Relaxed surfaces of InTa4 (R-3m)

Miller indices refer to the conventional cell with roughly a = 4.7 Å, c = 14.4 Å. A slab's termination, or an adsorbate's site, needn't be the most stable one. Unless it was free, the lattice is the bulk crystal's, which may come from another functional.

A (0001) slab (4 In and 16 Ta atoms), relaxed in r2SCAN:
20
Lattice="4.7374 0 0 0 8.2054 0 0 0 24.5013" pbc="T T F"
In 0 0.051 7.593
Ta 2.369 1.545 8.458
Ta 0 5.398 8.759
Ta 2.369 7.026 9.253
Ta 0 2.629 9.481
Ta 2.369 4.203 10.134
Ta 0 8.163 10.475
Ta 2.369 1.45 11.085
Ta 0 5.43 11.338
In 2.369 6.927 12.123
In 0 2.646 12.378
Ta 2.369 4.143 13.163
Ta 0 8.123 13.417
Ta 2.369 1.41 14.026
Ta 0 5.37 14.367
Ta 2.369 6.944 15.02
Ta 0 2.547 15.249
Ta 2.369 4.175 15.743
Ta 0 8.028 16.043
In 2.369 1.316 16.909

A (0001) slab with H added as an adsorbate (1 H, 8 In and 32 Ta atoms), relaxed in r2SCAN with the first 22 atoms held:
41
Lattice="4.7374 8.2054 0 -4.7374 8.2054 0 0 0 24.5013" pbc="T T F"
In 0 0.051 6.343
In 0 8.257 6.343
Ta -2.369 9.75 7.208
Ta 2.369 9.75 7.208
Ta 0 5.398 7.509
Ta 0 13.604 7.509
Ta -2.369 7.026 8.003
Ta 2.369 7.026 8.003
Ta 0 2.629 8.231
Ta 0 10.835 8.231
Ta -2.369 4.203 8.884
Ta 2.369 4.203 8.884
Ta 0 8.163 9.225
Ta 0 16.368 9.225
Ta -2.369 9.655 9.835
Ta 2.369 9.655 9.835
Ta 0 5.43 10.088
Ta 0 13.635 10.088
In -2.369 6.927 10.873
In 2.369 6.927 10.873
In 0 2.646 11.128
In 0 10.851 11.128
Ta -2.369 4.143 11.891
Ta 2.369 4.137 11.979
Ta 0.004 8.128 12.18
Ta -0.004 16.334 12.18
Ta -2.369 9.612 12.769
Ta 2.369 9.626 12.767
Ta -0.024 5.352 13.039
Ta 0.024 13.557 13.039
Ta 2.369 6.88 13.818
Ta -2.369 6.971 13.763
Ta 0.012 2.57 13.989
Ta -0.012 10.776 13.989
Ta -2.369 4.184 14.467
Ta 2.369 4.206 14.603
Ta -0.006 8.068 14.798
Ta 0.006 16.274 14.798
H 2.369 5.946 15.464
In 2.369 9.584 15.64
In -2.369 9.558 15.653

A (0001) slab with H added as an adsorbate (1 H, 8 In and 32 Ta atoms), relaxed in r2SCAN with the first 22 atoms held:
41
Lattice="4.7374 8.2054 0 -4.7374 8.2054 0 0 0 24.5013" pbc="T T F"
In 0 0.051 6.343
In 0 8.257 6.343
Ta -2.369 9.75 7.208
Ta 2.369 9.75 7.208
Ta 0 5.398 7.509
Ta 0 13.604 7.509
Ta -2.369 7.026 8.003
Ta 2.369 7.026 8.003
Ta 0 2.629 8.231
Ta 0 10.835 8.231
Ta -2.369 4.203 8.884
Ta 2.369 4.203 8.884
Ta 0 8.163 9.225
Ta 0 16.368 9.225
Ta -2.369 9.655 9.835
Ta 2.369 9.655 9.835
Ta 0 5.43 10.088
Ta 0 13.635 10.088
In -2.369 6.927 10.873
In 2.369 6.927 10.873
In 0 2.646 11.128
In 0 10.851 11.128
Ta 2.37 4.136 11.918
Ta -2.367 4.151 11.938
Ta 0.006 8.118 12.175
Ta -0.004 16.337 12.175
Ta -2.368 9.596 12.764
Ta 2.365 9.624 12.775
Ta -0.012 13.58 13.07
Ta 0.025 5.333 13.16
Ta -2.38 6.942 13.767
Ta 2.369 6.945 13.759
Ta -0.006 2.548 14.008
Ta -0.016 10.739 13.992
Ta -2.298 12.374 14.497
Ta 2.277 12.412 14.537
H -0.486 4.266 14.821
Ta -0.001 8.02 14.794
Ta 0 16.229 14.804
In -2.378 9.528 15.647
In 2.367 9.536 15.651

A (0001) slab with H added as an adsorbate (1 H, 8 In and 32 Ta atoms), relaxed in r2SCAN with the first 22 atoms held:
41
Lattice="4.7374 8.2054 0 -4.7374 8.2054 0 0 0 24.5013" pbc="T T F"
In 0 0.051 6.343
In 0 8.257 6.343
Ta -2.369 9.75 7.208
Ta 2.369 9.75 7.208
Ta 0 5.398 7.509
Ta 0 13.604 7.509
Ta -2.369 7.026 8.003
Ta 2.369 7.026 8.003
Ta 0 2.629 8.231
Ta 0 10.835 8.231
Ta -2.369 4.203 8.884
Ta 2.369 4.203 8.884
Ta 0 8.163 9.225
Ta 0 16.368 9.225
Ta -2.369 9.655 9.835
Ta 2.369 9.655 9.835
Ta 0 5.43 10.088
Ta 0 13.635 10.088
In -2.369 6.927 10.873
In 2.369 6.927 10.873
In 0 2.646 11.128
In 0 10.851 11.128
Ta -2.369 4.148 11.912
Ta 2.369 4.132 11.908
Ta -0.003 8.126 12.209
Ta 0.003 16.332 12.209
Ta -2.369 9.625 12.783
Ta 2.369 9.617 12.791
Ta 0 5.354 13.057
Ta 0 13.559 13.057
Ta 2.369 6.901 13.739
Ta -2.369 6.998 13.782
Ta -0.011 2.555 14.008
Ta 0.011 10.76 14.008
Ta 2.369 4.139 14.482
Ta -2.369 4.298 14.493
Ta 0.1 8.04 14.829
Ta 4.637 8.04 14.829
H 2.369 7.218 15.605
In -2.369 9.465 15.655
In 2.369 9.818 15.668

A (10-14) slab (4 In and 16 Ta atoms), relaxed in r2SCAN:
20
Lattice="4.7374 0 0 0 7.2781 0 0 0 25.0491" pbc="T T F"
Ta 0 5.278 7.722
Ta 2.369 3.542 8.117
In 0 1.031 8.341
Ta 2.369 6.179 8.976
Ta 0 3.674 9.635
Ta 2.369 1.507 10.096
Ta 0 6.408 10.656
In 2.369 4.245 11.212
Ta 0 1.905 11.698
Ta 2.369 6.975 12.113
Ta 0 4.497 12.936
Ta 2.369 2.289 13.351
In 0 7.228 13.837
Ta 2.369 5.064 14.393
Ta 0 2.687 14.953
Ta 2.369 0.521 15.414
Ta 0 5.294 16.073
In 2.369 3.163 16.708
Ta 0 0.652 16.932
Ta 2.369 6.195 17.327

A (10-14) slab with H added as an adsorbate (1 H, 8 In and 32 Ta atoms), relaxed in r2SCAN with the first 20 atoms held:
41
Lattice="4.7374 7.2781 0 -4.7374 7.2781 0 0 0 25.0491" pbc="T T F"
Ta 0 5.278 6.472
Ta 0 12.556 6.472
Ta -2.369 10.82 6.867
Ta 2.369 10.82 6.867
In 0 1.031 7.091
In 0 8.309 7.091
Ta -2.369 6.179 7.726
Ta 2.369 6.179 7.726
Ta 0 3.674 8.385
Ta 0 10.952 8.385
Ta -2.369 8.785 8.846
Ta 2.369 8.785 8.846
Ta 0 6.408 9.406
Ta 0 13.686 9.406
In -2.369 4.245 9.962
In 2.369 4.245 9.962
Ta 0 1.905 10.448
Ta 0 9.183 10.448
Ta -2.369 6.975 10.863
Ta 2.369 6.975 10.863
Ta -0.003 4.493 11.682
Ta 0 11.785 11.689
Ta -2.369 9.561 12.1
Ta 2.369 9.563 12.098
In 0 7.217 12.591
In 0.005 14.518 12.586
Ta -2.36 5.075 13.148
Ta 2.355 5.068 13.138
Ta 0.003 2.698 13.699
Ta -0.002 9.966 13.677
Ta -2.361 7.812 14.181
Ta 2.371 7.812 14.167
Ta -0.012 12.584 14.791
Ta 0.002 5.293 14.856
In -2.358 10.456 15.456
In 2.346 10.451 15.458
Ta 0.001 0.677 15.695
Ta 0.024 7.926 15.714
Ta -2.409 6.204 16.088
Ta 2.42 6.205 16.074
H -0.393 6.192 16.634

A (10-14) slab with H added as an adsorbate (1 H, 8 In and 32 Ta atoms), relaxed in r2SCAN with the first 20 atoms held:
41
Lattice="4.7374 7.2781 0 -4.7374 7.2781 0 0 0 25.0491" pbc="T T F"
Ta 0 5.278 6.472
Ta 0 12.556 6.472
Ta -2.369 10.82 6.867
Ta 2.369 10.82 6.867
In 0 1.031 7.091
In 0 8.309 7.091
Ta -2.369 6.179 7.726
Ta 2.369 6.179 7.726
Ta 0 3.674 8.385
Ta 0 10.952 8.385
Ta -2.369 8.785 8.846
Ta 2.369 8.785 8.846
Ta 0 6.408 9.406
Ta 0 13.686 9.406
In -2.369 4.245 9.962
In 2.369 4.245 9.962
Ta 0 1.905 10.448
Ta 0 9.183 10.448
Ta -2.369 6.975 10.863
Ta 2.369 6.975 10.863
Ta -0.003 4.501 11.675
Ta 0.005 11.774 11.697
Ta -2.366 9.564 12.105
Ta 2.371 9.557 12.111
In -0.006 7.227 12.583
In -0.004 14.52 12.592
Ta -2.367 5.053 13.142
Ta 2.358 5.06 13.132
Ta -0.007 2.702 13.703
Ta -0.001 9.945 13.719
Ta -2.374 7.771 14.183
Ta 2.351 7.799 14.176
Ta 0.008 5.302 14.809
Ta -0.015 12.57 14.798
In -2.38 10.437 15.431
In 2.377 10.459 15.466
Ta -0.009 7.896 15.682
Ta 0.032 0.625 15.758
Ta 2.375 6.182 16.08
Ta -2.465 6.21 16.161
H -3.63 7.295 17.281
